Relaxed surfaces of Pt3Ge2 (Pnma)

Miller indices refer to the conventional cell with roughly a = 12.2 Å, b = 7.5 Å, c = 6.9 Å. A slab's termination, or an adsorbate's site, needn't be the most stable one. Unless it was free, the lattice is the bulk crystal's, which may come from another functional.

A (210) slab (48 Ge and 72 Pt atoms), relaxed in r2SCAN:
120
Lattice="6.9127 0 0 0 19.5177 0 0 0 28.3873" pbc="T T F"
Ge 6.034 0.104 7.524
Ge 4.335 9.863 7.524
Pt 0.911 1.744 8.01
Pt 4.237 1.716 8.028
Ge 2.554 6.475 7.97
Pt 2.545 11.502 8.01
Pt 6.132 11.475 8.028
Ge 0.902 16.234 7.97
Ge 6.05 6.249 8.136
Ge 4.32 16.008 8.136
Pt 1.05 4.56 8.225
Pt 4.095 4.567 8.228
Pt 2.406 14.319 8.225
Pt 6.274 14.326 8.228
Pt 6.104 8.699 8.829
Pt 2.481 8.779 8.79
Pt 0.975 18.537 8.79
Pt 4.266 18.457 8.829
Ge 6.025 3.109 9.004
Ge 4.345 12.868 9.004
Ge 2.59 2.886 9.53
Ge 0.866 12.644 9.53
Pt 0.885 6.701 10.048
Pt 4.289 6.687 10.015
Pt 6.08 16.445 10.015
Pt 2.572 16.46 10.048
Ge 4.291 9.12 10.63
Ge 6.078 18.879 10.63
Pt 0.837 1.245 10.708
Pt 4.365 1.214 10.734
Ge 0.86 9.188 10.693
Pt 2.62 11.004 10.708
Pt 6.004 10.973 10.734
Ge 2.597 18.946 10.693
Pt 0.645 4.046 10.938
Pt 2.811 13.805 10.938
Pt 4.524 4.017 10.956
Pt 5.845 13.776 10.956
Ge 2.599 5.61 11.687
Ge 0.857 15.369 11.687
Ge 6.034 5.97 11.868
Ge 4.336 15.729 11.868
Pt 4.113 7.545 12.663
Pt 1.04 7.567 12.692
Pt 2.416 17.326 12.692
Pt 6.256 17.304 12.663
Ge 4.348 2.44 12.945
Ge 0.83 2.48 12.927
Ge 2.626 12.239 12.927
Ge 6.021 12.199 12.945
Pt 2.559 0.602 12.979
Pt 6.083 0.558 12.956
Pt 4.286 10.317 12.956
Pt 0.897 10.361 12.979
Pt 0.872 4.934 13.589
Pt 4.32 4.92 13.612
Pt 2.585 14.692 13.589
Pt 6.049 14.679 13.612
Ge 6.04 8.652 14.031
Ge 4.329 18.411 14.031
Ge 2.584 8.863 14.356
Ge 0.873 18.621 14.356
Pt 2.593 2.836 14.775
Pt 6.041 2.822 14.798
Pt 0.864 12.595 14.775
Pt 4.328 12.581 14.798
Ge 2.565 5.316 15.442
Pt 0.83 7.198 15.431
Pt 4.354 7.153 15.409
Ge 0.892 15.075 15.442
Pt 6.015 16.912 15.409
Pt 2.626 16.956 15.431
Ge 6.082 5.276 15.46
Ge 4.287 15.035 15.46
Pt 2.8 0.211 15.724
Pt 5.873 0.189 15.696
Pt 4.496 9.948 15.696
Pt 0.657 9.97 15.724
Ge 0.879 1.786 16.519
Ge 2.577 11.545 16.519
Ge 4.313 2.145 16.7
Ge 6.056 11.904 16.7
Pt 2.389 3.739 17.431
Pt 6.267 3.71 17.449
Pt 1.068 13.498 17.431
Pt 4.102 13.469 17.449
Pt 2.548 6.542 17.654
Pt 6.076 6.511 17.68
Ge 4.316 8.327 17.694
Pt 0.909 16.3 17.654
Pt 4.293 16.27 17.68
Ge 6.053 18.086 17.694
Ge 0.835 8.395 17.757
Ge 2.621 18.153 17.757
Pt 6.028 1.055 18.339
Pt 4.341 10.813 18.339
Pt 2.624 1.069 18.373
Pt 0.833 10.828 18.373
Ge 4.323 4.87 18.858
Ge 6.046 14.629 18.858
Ge 0.888 4.647 19.384
Ge 2.568 14.406 19.384
Pt 5.938 8.736 19.597
Pt 2.647 8.816 19.558
Pt 4.432 18.495 19.597
Pt 0.809 18.575 19.558
Pt 2.818 3.189 20.159
Pt 5.862 3.196 20.162
Pt 0.639 12.948 20.159
Pt 4.507 12.955 20.162
Ge 0.863 1.507 20.251
Ge 2.593 11.266 20.251
Ge 4.359 1.281 20.417
Pt 2.676 6.04 20.359
Pt 6.002 6.012 20.377
Ge 6.011 11.04 20.417
Pt 0.78 15.799 20.359
Pt 4.367 15.771 20.377
Ge 0.879 7.651 20.864
Ge 2.578 17.41 20.864

A (102) slab (64 Ge and 96 Pt atoms), relaxed in r2SCAN:
160
Lattice="7.5756 0 0 0 25.5597 0 0 0 27.5632" pbc="T T F"
Ge 3.866 4.113 7.135
Ge 7.498 4.113 7.135
Ge 3.864 16.892 7.135
Ge 7.499 16.892 7.135
Ge 1.894 7.463 8.121
Ge 1.894 20.244 8.121
Ge 1.894 0.903 8.151
Ge 1.894 13.682 8.153
Pt 4.184 1.866 8.387
Pt 7.179 1.866 8.387
Pt 4.184 14.645 8.388
Pt 7.179 14.645 8.388
Pt 4.26 8.29 8.481
Pt 7.103 8.29 8.481
Pt 4.26 21.07 8.485
Pt 7.103 21.07 8.485
Pt 1.894 3.397 8.555
Pt 1.894 16.175 8.557
Pt 1.894 9.781 8.845
Pt 5.682 4.11 8.935
Pt 5.682 16.89 8.933
Pt 1.894 22.56 8.852
Pt 5.682 10.507 8.971
Pt 5.682 23.289 8.971
Pt 0.453 5.651 9.179
Pt 3.335 5.651 9.179
Pt 0.453 18.43 9.178
Pt 3.335 18.43 9.178
Pt 0.462 12.025 9.321
Pt 3.326 12.025 9.321
Pt 0.463 24.806 9.321
Pt 3.325 24.806 9.321
Ge 5.682 0.169 9.428
Ge 5.682 12.948 9.429
Ge 5.682 6.575 9.501
Ge 5.682 19.354 9.501
Ge 3.814 9.748 10.438
Ge 7.55 9.748 10.438
Ge 3.817 22.531 10.44
Ge 7.547 22.531 10.44
Ge 0.062 3.31 10.451
Ge 3.726 3.31 10.451
Ge 0.061 16.09 10.451
Ge 3.727 16.09 10.451
Ge 1.894 6.272 11.286
Ge 1.894 12.666 11.327
Ge 1.894 19.051 11.286
Ge 1.894 25.446 11.327
Pt 4.266 0.884 11.586
Pt 7.097 0.884 11.586
Pt 4.242 7.259 11.557
Pt 7.122 7.259 11.557
Pt 4.266 13.664 11.586
Pt 7.097 13.664 11.586
Pt 4.242 20.037 11.558
Pt 7.122 20.037 11.558
Pt 1.894 2.339 11.966
Pt 1.894 8.718 12.001
Pt 1.894 15.118 11.964
Pt 1.894 21.498 11.999
Pt 5.682 3.199 12.118
Pt 5.682 15.977 12.119
Pt 5.682 9.507 12.319
Pt 5.682 22.287 12.321
Pt 0.452 11.031 12.644
Pt 3.336 11.031 12.644
Pt 0.452 23.81 12.646
Pt 3.336 23.81 12.646
Pt 0.453 4.652 12.653
Pt 3.335 4.652 12.653
Pt 0.453 17.431 12.654
Pt 3.335 17.431 12.654
Ge 5.682 5.642 12.878
Ge 5.682 12.012 12.903
Ge 5.682 18.421 12.878
Ge 5.682 24.792 12.902
Ge 3.84 2.289 13.765
Ge 7.524 2.289 13.765
Ge 0.05 8.623 13.798
Ge 3.738 8.623 13.798
Ge 3.838 15.068 13.765
Ge 7.526 15.068 13.765
Ge 0.052 21.401 13.798
Ge 3.736 21.401 13.798
Ge 1.894 5.269 14.685
Ge 1.894 11.678 14.66
Ge 1.894 18.049 14.686
Ge 1.894 24.458 14.661
Pt 4.241 6.26 14.909
Pt 7.123 6.26 14.909
Pt 4.24 12.659 14.919
Pt 7.124 12.659 14.919
Pt 4.241 19.038 14.91
Pt 7.122 19.038 14.91
Pt 4.24 25.44 14.917
Pt 7.124 25.44 14.917
Pt 1.894 1.404 15.243
Pt 1.894 14.183 15.244
Pt 1.894 7.713 15.444
Pt 1.894 20.491 15.445
Pt 5.682 2.192 15.565
Pt 5.682 8.572 15.599
Pt 5.682 14.972 15.562
Pt 5.682 21.351 15.597
Pt 0.454 3.653 16.005
Pt 3.334 3.653 16.005
Pt 0.479 10.027 15.977
Pt 3.309 10.027 15.977
Pt 0.454 16.432 16.006
Pt 3.334 16.432 16.006
Pt 0.478 22.806 15.977
Pt 3.309 22.806 15.977
Ge 5.682 11.024 16.236
Ge 5.682 23.804 16.236
Ge 5.682 4.639 16.277
Ge 5.682 17.419 16.277
Ge 0.029 1.159 17.123
Ge 3.759 1.159 17.123
Ge 3.848 7.6 17.112
Ge 7.515 7.6 17.112
Ge 0.026 13.942 17.126
Ge 3.762 13.942 17.126
Ge 3.85 20.38 17.112
Ge 7.514 20.38 17.112
Ge 1.894 4.336 18.062
Ge 1.894 10.742 18.134
Ge 1.894 17.115 18.063
Ge 1.894 23.521 18.135
Pt 4.25 11.665 18.242
Pt 7.114 11.665 18.242
Pt 4.25 24.444 18.242
Pt 7.113 24.444 18.242
Pt 4.241 5.26 18.385
Pt 7.123 5.26 18.385
Pt 4.241 18.039 18.385
Pt 7.123 18.039 18.385
Pt 1.894 0.402 18.592
Pt 1.894 6.8 18.63
Pt 1.894 13.183 18.592
Pt 1.894 19.58 18.628
Pt 5.682 1.13 18.711
Pt 5.682 13.909 18.718
Pt 5.682 7.515 19.006
Pt 5.682 20.293 19.008
Pt 0.472 2.621 19.078
Pt 3.315 2.621 19.078
Pt 0.472 15.401 19.082
Pt 3.315 15.401 19.082
Pt 0.397 9.045 19.175
Pt 3.391 9.045 19.175
Pt 0.396 21.824 19.176
Pt 3.392 21.824 19.176
Ge 5.682 3.446 19.442
Ge 5.682 10.008 19.41
Ge 5.682 16.227 19.442
Ge 5.682 22.787 19.413
Ge 0.077 6.798 20.428
Ge 3.711 6.798 20.428
Ge 0.078 19.577 20.428
Ge 3.71 19.577 20.428

A (201) slab (48 Ge and 72 Pt atoms), relaxed in r2SCAN with the first 54 atoms held:
120
Lattice="7.5756 0 0 0 18.5073 0 0 0 28.9278" pbc="T T F"
Ge 5.682 0.374 11.541
Ge 0.184 5.021 11.605
Ge 3.604 5.021 11.605
Ge 1.894 9.723 11.706
Pt 0.441 7.642 11.954
Pt 3.347 7.642 11.954
Pt 5.682 14.457 12.079
Pt 4.237 10.398 12.465
Pt 7.127 10.398 12.465
Pt 1.894 3.332 12.627
Ge 5.682 8.302 12.721
Ge 0.184 12.99 12.749
Ge 3.604 12.99 12.749
Ge 1.894 17.708 12.835
Pt 5.682 4.186 12.984
Pt 0.449 15.616 13.129
Pt 3.339 15.616 13.129
Pt 4.237 18.384 13.593
Pt 7.127 18.384 13.593
Pt 1.894 11.306 13.738
Ge 5.682 16.292 13.887
Ge 3.972 2.502 13.973
Ge 7.391 2.502 13.973
Ge 1.894 7.19 14.001
Pt 5.682 12.16 14.095
Pt 0.449 5.094 14.257
Pt 3.339 5.094 14.257
Pt 1.894 1.035 14.643
Pt 4.229 7.85 14.768
Pt 7.134 7.85 14.768
Ge 5.682 5.769 15.017
Ge 3.972 10.47 15.117
Ge 7.391 10.47 15.117
Ge 1.894 15.118 15.181
Pt 0.441 13.032 15.392
Pt 3.347 13.032 15.392
Pt 5.682 1.291 15.533
Pt 1.894 9.037 15.785
Pt 4.229 15.803 15.926
Pt 7.134 15.803 15.926
Ge 5.682 13.718 16.137
Ge 0.184 18.365 16.201
Ge 3.604 18.365 16.201
Ge 1.894 4.559 16.301
Pt 0.441 2.478 16.549
Pt 3.347 2.478 16.549
Pt 5.682 9.293 16.675
Pt 4.237 5.234 17.06
Pt 7.127 5.234 17.06
Pt 1.894 16.675 17.222
Ge 5.682 3.138 17.317
Ge 0.184 7.826 17.345
Ge 3.604 7.826 17.345
Ge 1.894 12.544 17.43
Ge 1.894 15.016 7.131
Pt 0.473 13.118 7.576
Pt 3.315 13.118 7.576
Pt 5.682 1.042 7.814
Pt 4.239 15.763 7.911
Pt 7.124 15.763 7.911
Ge 5.682 13.672 7.978
Ge 0.141 18.299 8.192
Ge 3.647 18.299 8.192
Ge 1.894 4.271 8.376
Pt 0.491 2.254 8.554
Pt 3.297 2.254 8.554
Pt 5.682 9.056 8.916
Pt 1.894 16.687 9.036
Ge 5.682 3.062 9.148
Pt 4.197 5.041 9.091
Pt 7.167 5.041 9.091
Ge 0.036 7.696 9.334
Ge 3.752 7.696 9.334
Ge 1.894 12.224 9.355
Pt 0.489 10.209 9.651
Pt 3.298 10.209 9.651
Pt 5.682 17.235 9.662
Pt 1.894 6.22 10.034
Pt 4.277 13.025 10.208
Pt 7.087 13.025 10.208
Ge 5.682 10.946 10.413
Ge 3.878 15.64 10.507
Ge 7.486 15.64 10.507
Ge 1.894 1.786 10.586
Pt 0.442 18.231 10.822
Pt 3.346 18.231 10.822
Pt 5.682 6.526 10.858
Pt 1.894 14.121 11.149
Pt 4.262 2.462 11.366
Pt 7.101 2.462 11.366
Pt 5.682 17.521 17.541
Pt 0.471 10.414 17.699
Pt 3.316 10.414 17.699
Pt 4.225 13.16 18.155
Pt 7.138 13.16 18.155
Pt 1.894 6.24 18.277
Ge 5.682 11.09 18.487
Ge 3.954 15.915 18.638
Ge 7.409 15.915 18.638
Ge 1.894 1.962 18.801
Pt 5.682 6.834 18.751
Pt 0.401 18.476 18.778
Pt 3.387 18.476 18.778
Pt 1.894 14.549 18.944
Ge 5.682 0.744 19.421
Pt 4.273 2.764 19.365
Pt 7.09 2.764 19.365
Ge 3.965 5.211 19.69
Ge 7.399 5.211 19.69
Pt 0.377 7.753 20.002
Pt 3.411 7.753 20.002
Pt 5.682 14.627 19.999
Pt 1.894 4.013 20.079
Ge 1.894 9.668 20.17
Pt 1.894 12.127 20.159
Pt 4.264 10.523 20.506
Pt 7.1 10.523 20.506
Ge 5.682 8.508 20.672
Ge 4.092 12.95 20.825
Ge 7.271 12.95 20.825

A (212) slab (64 Ge and 96 Pt atoms), relaxed in r2SCAN:
160
Lattice="14.1125 0 0 -3.3861 16.3059 0 0 0 26.7327" pbc="T T F"
Ge 6.151 5.267 7.024
Pt 3.715 5.655 7.696
Ge 1.941 7.333 7.759
Ge 4.317 9.431 7.856
Pt 5.742 7.506 8.041
Ge 2.847 3.431 8.074
Ge 6.143 1.381 8.214
Pt 8.572 1.833 8.284
Pt 0.918 5.163 8.324
Ge 12.621 5.822 8.495
Pt 6.626 10.008 8.585
Pt 4.004 15.656 8.57
Ge 8.176 8.01 8.849
Pt 5.395 3.7 8.862
Pt 3.92 11.632 8.919
Ge 6.402 16.075 8.917
Ge 9.327 4.003 9.047
Pt 10.043 6.392 8.983
Pt 2.181 9.398 9.115
Pt 3.854 1.452 9.219
Ge 7.537 12.165 9.249
Pt 1.045 2.376 9.287
Pt 7.347 5.593 9.341
Pt 8.234 14.549 9.278
Ge 2.832 13.757 9.414
Pt 12.139 8.064 9.515
Pt -0.684 10.485 9.583
Pt 5.536 13.656 9.625
Pt 13.704 0.003 9.673
Ge 12.733 2.219 9.755
Ge 10.996 10.254 9.815
Ge 4.843 6.168 9.913
Pt 0.615 14.994 10.191
Ge 1.997 0.227 10.281
Pt 11.497 4.385 10.329
Pt 2.264 6.828 10.391
Pt 9.808 12.454 10.364
Ge -0.286 12.688 10.373
Pt 10.27 1.911 10.485
Ge 0.328 8.46 10.513
Pt 8.568 10 10.51
Pt 7.465 2.995 10.558
Ge 1.372 4.442 10.68
Pt 6.008 0.525 10.761
Pt 4.353 8.593 10.889
Pt 5.744 11.08 10.938
Pt -2.16 14.208 10.873
Pt -0.495 6.103 10.966
Ge 3.076 10.79 11.091
Ge 4.918 2.674 11.291
Ge 11.07 6.735 11.33
Ge 9.515 14.741 11.365
Pt 8.481 7.384 11.514
Pt 6.734 15.624 11.572
Pt 1.901 13.08 11.665
Pt 3.654 4.849 11.754
Ge 8.248 0.941 11.856
Pt 2.305 2.427 11.968
Pt -0.531 3.427 11.994
Ge 7.568 5.037 11.952
Ge 6.634 9.021 12.007
Pt 0.63 10.643 12.023
Pt -2.186 11.583 11.98
Ge 5.879 13.267 12.052
Pt 12.225 0.996 12.168
Pt 10.52 9.138 12.225
Pt 3.957 14.866 12.277
Pt 5.707 6.651 12.358
Ge 11.032 3.217 12.649
Ge 1.471 15.475 12.596
Ge 3.169 7.269 12.743
Ge 9.331 11.398 12.65
Pt -1.086 16.083 12.885
Pt 0.506 7.941 13.017
Pt 9.779 5.496 13.146
Pt 3.923 12.116 13.208
Pt 8.06 13.698 13.17
Ge 0.392 1.444 13.28
Pt 8.436 3.042 13.292
Pt 5.677 3.997 13.44
Ge -1.364 9.624 13.377
Ge -2.022 13.721 13.355
Ge -0.392 5.595 13.453
Pt 6.804 11.229 13.524
Pt 4.334 1.543 13.586
Pt 2.666 9.647 13.563
Pt 10.221 15.404 13.715
Pt 11.813 7.263 13.847
Ge 7.557 16.076 13.99
Ge 3.081 3.822 14.083
Ge 9.255 7.87 14.136
Ge 1.396 11.947 14.083
Pt 8.405 0.388 14.374
Pt 6.769 8.479 14.456
Pt 0.207 14.207 14.508
Pt 1.888 6.043 14.565
Pt 0.531 3.612 14.739
Ge 4.848 10.078 14.681
Pt 10.096 12.702 14.709
Ge 4.092 14.324 14.726
Ge 6.544 2.003 14.78
Pt 11.807 4.612 14.764
Pt -1.2 11.762 14.753
Ge 5.865 6.099 14.877
Pt 10.458 2.19 14.978
Pt 8.825 10.265 15.068
Pt 3.993 7.721 15.161
Pt 2.246 15.961 15.219
Ge 3.042 0.305 15.402
Ge 9.195 4.365 15.442
Ge 1.211 8.604 15.367
Ge 7.651 12.555 15.642
Pt 0.495 0.936 15.767
Pt 4.983 12.265 15.795
Pt 6.374 14.752 15.843
Pt -1.226 9.137 15.859
Pt 8.105 6.515 15.971
Ge 12.74 2.597 16.053
Pt 6.647 4.044 16.174
Pt 3.843 5.128 16.248
Pt 2.159 13.345 16.222
Ge 10.399 14.885 16.22
Pt 11.849 0.211 16.341
Pt 2.615 2.654 16.403
Ge 11.012 10.657 16.36
Pt 0.919 10.891 16.369
Ge 12.116 6.812 16.451
Pt 10.111 8.351 16.542
Ge 9.269 0.871 16.82
Ge -0.269 13.091 16.917
Ge 1.379 4.82 16.978
Pt 0.409 7.036 17.06
Pt 5.19 9.69 17.108
Pt 11.41 12.86 17.15
Pt -1.413 15.281 17.218
Ge 7.894 9.588 17.319
Pt 6.766 1.447 17.392
Pt 13.068 4.663 17.446
Pt 10.259 5.587 17.513
Pt 2.492 8.796 17.454
Ge 3.189 11.181 17.484
Pt 8.545 13.948 17.618
Pt 4.069 0.647 17.75
Ge 4.785 3.036 17.686
Ge 4.324 7.27 17.815
Pt 6.806 11.713 17.814
Pt 8.718 3.339 17.871
Ge 2.551 15.335 17.884
Pt 4.1 13.337 18.148
Ge 1.492 1.217 18.237
Pt 6.723 7.689 18.163
Pt 13.194 1.876 18.408
Pt 5.54 5.207 18.449
Ge 7.969 5.659 18.519
Ge 11.266 3.609 18.659
Pt 4.984 15.839 18.692
Ge 6.41 13.914 18.876
Pt 10.398 1.384 19.036
Ge 8.785 16.012 18.973
Ge 7.962 1.772 19.709

A (111) slab (48 Ge and 72 Pt atoms), relaxed in r2SCAN:
120
Lattice="10.2555 0 0 4.6595 13.3211 0 0 0 28.5661" pbc="T T F"
Ge 2.351 5.681 7.573
Ge 7.402 5.933 7.698
Pt 13.037 8.082 7.727
Ge 3.812 2.669 7.802
Pt 10.001 5.425 7.922
Pt 8.925 7.971 7.985
Ge 10.968 9.412 7.969
Pt 5.949 3.78 8.093
Pt 4.795 6.258 8.093
Pt 1.584 3.478 8.537
Pt 9.846 1.202 8.597
Ge 5.023 8.769 8.669
Ge 7.722 2.267 8.792
Ge 13.896 12.169 8.83
Pt 5.409 1.03 8.858
Pt 11.044 11.691 8.896
Ge 8.61 12.202 8.86
Pt 7.116 9.973 9.19
Pt 6.077 12.487 9.266
Pt 13.049 9.955 9.647
Pt 11.171 7.457 9.658
Pt 7.905 4.664 9.905
Pt 6.705 7.232 9.975
Ge 1.53 1.532 10.087
Ge 5.371 5.012 10.216
Pt 2.787 5.457 10.244
Ge 10.521 5.016 10.273
Ge 8.903 8.518 10.305
Pt 3.685 2.855 10.406
Pt 7.722 0.356 10.53
Pt 9.537 2.701 10.91
Pt 9.031 10.861 11.124
Pt 3.315 0.088 11.177
Ge 5.52 1.299 11.339
Ge 12.99 7.848 11.264
Pt 4.913 9.078 11.376
Ge 6.5 11.188 11.397
Ge 11.617 11.314 11.379
Pt 14.176 11.69 11.429
Pt 8.891 6.509 11.811
Pt 10.728 8.851 12.091
Pt 4.431 6.266 12.349
Pt 5.395 3.628 12.444
Ge 7.93 4.092 12.421
Ge 9.445 0.686 12.45
Ge 2.78 4.165 12.469
Ge 6.626 7.499 12.523
Pt 1.431 1.887 12.629
Pt 10.477 4.415 12.844
Pt 10.058 12.648 13.004
Pt 7.201 1.634 13.24
Pt 6.524 9.796 13.614
Ge 9.096 10.236 13.626
Ge 3.967 10.295 13.595
Pt 5.58 12.435 13.557
Ge 3.151 0.339 13.698
Ge 10.59 6.839 13.69
Pt 12.845 8.045 13.818
Pt 11.682 10.592 13.977
Pt 6.578 5.509 14.16
Pt 8.337 7.813 14.406
Pt 3.233 2.729 14.589
Pt 2.07 5.276 14.748
Ge 5.819 3.085 14.94
Ge 4.325 6.482 14.876
Ge 11.764 12.982 14.868
Pt 9.335 0.886 15.009
Ge 10.948 3.026 14.971
Pt 8.391 3.525 14.952
Pt 7.714 11.687 15.326
Pt 4.857 0.673 15.562
Pt 4.438 8.906 15.722
Pt 13.484 11.434 15.937
Ge 8.289 5.822 16.043
Ge 6.985 9.229 16.145
Ge 12.135 9.156 16.097
Pt 9.52 9.693 16.122
Ge 5.47 12.636 16.116
Pt 10.484 7.055 16.217
Pt 4.187 4.47 16.475
Pt 6.024 6.813 16.755
Pt 0.739 1.631 17.137
Ge 3.298 2.007 17.187
Ge 8.415 2.133 17.169
Pt 10.002 4.244 17.19
Ge 9.395 12.022 17.227
Ge 1.925 5.473 17.302
Pt 5.884 2.46 17.442
Pt 11.6 13.233 17.389
Pt 5.379 10.62 17.656
Pt 7.193 12.965 18.036
Pt 11.23 10.466 18.16
Ge 6.012 4.803 18.261
Pt 12.128 7.864 18.322
Ge 4.394 8.305 18.293
Ge 9.544 8.309 18.35
Ge 13.385 11.789 18.479
Pt 8.21 6.089 18.591
Pt 7.011 8.657 18.661
Pt 1.866 3.366 18.919
Pt 3.744 5.864 18.908
Pt 8.838 0.834 19.3
Pt 7.799 3.349 19.376
Ge 6.305 1.119 19.706
Ge 1.019 1.152 19.736
Pt 3.871 1.63 19.671
Pt 9.506 12.291 19.709
Ge 7.193 11.054 19.774
Ge 9.892 4.552 19.897
Pt 13.331 9.843 20.029
Pt 5.069 12.119 19.969
Pt 10.12 7.063 20.473
Pt 8.966 9.541 20.473
Ge 3.947 3.909 20.597
Pt 5.99 5.35 20.581
Pt 4.914 7.896 20.644
Pt 1.878 5.24 20.839
Ge 11.103 10.652 20.764
Ge 7.513 7.388 20.868
Ge 12.564 7.64 20.993

A (101) slab (32 Ge and 48 Pt atoms), relaxed in r2SCAN with the first 30 atoms held:
80
Lattice="7.5756 0 0 0 14.1125 0 0 0 26.2745" pbc="T T F"
Pt 0.441 7.352 11.05
Pt 3.347 7.352 11.05
Ge 5.682 8.243 11.531
Ge 1.894 1.376 11.637
Ge 3.972 4.841 11.624
Ge 7.391 4.841 11.624
Pt 1.894 11.393 11.594
Pt 5.682 12.317 11.654
Pt 4.229 2.25 12.148
Pt 7.134 2.25 12.148
Pt 0.449 13.59 12.562
Pt 3.339 13.59 12.562
Pt 1.894 3.703 12.723
Ge 5.682 0.363 13.061
Ge 1.894 7.554 13.137
Ge 3.972 11.047 13.138
Ge 7.391 11.047 13.138
Pt 5.682 4.235 13.481
Pt 4.237 8.44 13.634
Pt 7.127 8.44 13.634
Pt 0.449 5.672 14.096
Pt 3.339 5.672 14.096
Pt 1.894 9.878 14.249
Ge 0.184 3.066 14.592
Ge 3.604 3.066 14.592
Ge 5.682 6.558 14.593
Ge 1.894 13.75 14.669
Pt 5.682 10.41 15.007
Pt 4.237 0.522 15.167
Pt 7.127 0.522 15.167
Ge 3.939 0.078 7.149
Ge 1.847 10.871 7.408
Pt 5.67 7.576 7.793
Pt 4.165 11.749 7.782
Pt 7.129 11.75 7.893
Pt 0.487 8.934 8.125
Pt 3.278 8.958 8.145
Pt 1.891 13.22 8.363
Ge 0.142 6.488 8.542
Ge 5.676 9.891 8.461
Ge 3.638 6.489 8.551
Ge 1.894 3.056 8.784
Pt 5.694 13.813 8.898
Pt 4.208 3.958 9.205
Pt 7.172 3.959 9.188
Pt 0.49 1.162 9.537
Pt 3.398 1.182 9.471
Ge 5.724 2.053 9.861
Pt 1.895 5.305 9.911
Ge 0.136 12.75 10.118
Ge 3.676 12.753 10.099
Pt 5.684 6.033 10.22
Ge 1.888 9.249 10.207
Pt 7.107 10.141 10.708
Pt 4.258 10.158 10.691
Pt 3.325 11.872 15.52
Pt 0.465 11.841 15.553
Pt 1.895 1.854 15.978
Ge 0.115 9.194 16.079
Ge 3.704 9.207 16.087
Ge 5.677 12.75 16.073
Pt 5.682 2.589 16.279
Ge 1.938 5.809 16.372
Pt 4.273 6.721 16.704
Pt 7.189 6.685 16.776
Pt 0.415 3.913 17.029
Pt 3.379 3.906 17.046
Ge 5.673 4.82 17.432
Pt 1.919 8.1 17.47
Ge 3.943 1.393 17.661
Ge 7.421 1.394 17.651
Pt 5.701 8.867 17.692
Ge 1.905 12.141 17.795
Pt 4.275 13.077 18.142
Pt 7.083 13.054 18.12
Pt 3.329 10.25 18.335
Pt 1.888 0.349 18.439
Pt 0.41 10.25 18.403
Ge 5.647 11.119 18.77
Ge 7.554 7.817 19.08

A (011) slab (32 Ge and 48 Pt atoms), relaxed in r2SCAN:
80
Lattice="10.2555 0 0 0 12.3036 0 0 0 23.7386" pbc="T T F"
Ge 6.366 6.291 7.51
Ge 3.906 9.066 7.454
Ge 9.034 9.389 7.454
Ge 1.238 12.165 7.51
Pt 6.358 8.714 7.607
Pt 1.23 9.741 7.607
Pt 3.293 1.178 7.708
Pt 8.421 4.973 7.708
Ge 7.625 2.739 7.776
Ge 2.497 3.412 7.776
Pt 9.381 1.1 8.037
Pt 4.254 5.051 8.037
Ge 5.447 0.101 8.45
Ge 0.32 6.05 8.45
Pt 2.414 7.32 8.509
Pt 7.542 11.136 8.509
Pt 5.379 2.68 8.677
Pt 0.251 3.472 8.677
Pt 8.391 7.385 8.961
Pt 3.263 11.07 8.961
Pt 1.362 1.074 9.778
Pt 6.489 5.078 9.778
Pt 4.358 8.799 10.022
Pt 9.485 9.657 10.022
Ge 4.258 6.342 10.051
Ge 1.807 9.216 10.062
Ge 6.935 9.24 10.062
Ge 9.386 12.113 10.051
Pt 7.195 1.147 10.178
Pt 2.068 5.005 10.178
Pt 0.273 7.235 10.878
Pt 5.401 11.22 10.878
Ge 3.189 0.076 11.232
Pt 3.183 2.647 11.153
Ge 5.746 2.997 11.158
Ge 0.619 3.155 11.158
Pt 8.311 3.505 11.153
Ge 8.316 6.075 11.232
Pt 6.098 7.285 11.585
Pt 0.97 11.171 11.585
Pt 9.286 1.133 12.154
Pt 4.158 5.019 12.154
Ge 1.939 6.228 12.507
Ge 7.067 12.227 12.507
Pt 1.945 8.799 12.585
Ge 9.637 9.149 12.581
Ge 4.509 9.306 12.581
Pt 7.073 9.657 12.585
Pt 4.854 1.083 12.861
Pt 9.982 5.068 12.861
Pt 8.188 7.299 13.561
Pt 3.06 11.156 13.561
Ge 0.87 0.19 13.688
Pt 0.77 2.647 13.716
Ge 3.321 3.064 13.677
Ge 8.448 3.088 13.677
Pt 5.898 3.505 13.716
Ge 5.997 5.961 13.688
Pt 3.766 7.225 13.96
Pt 8.894 11.23 13.96
Pt 6.992 1.233 14.777
Pt 1.865 4.919 14.777
Pt 10.004 8.832 15.062
Pt 4.877 9.624 15.062
Pt 2.714 1.168 15.229
Pt 7.841 4.984 15.229
Ge 9.936 6.253 15.289
Ge 4.808 12.202 15.289
Pt 6.002 7.252 15.702
Pt 0.874 11.203 15.702
Pt 1.835 7.33 16.03
Ge 7.758 8.891 15.963
Ge 2.631 9.564 15.963
Pt 6.962 11.125 16.03
Pt 9.026 2.563 16.132
Pt 3.898 3.589 16.132
Ge 9.017 0.139 16.228
Ge 3.889 6.013 16.228
Ge 1.221 2.914 16.284
Ge 6.349 3.238 16.284
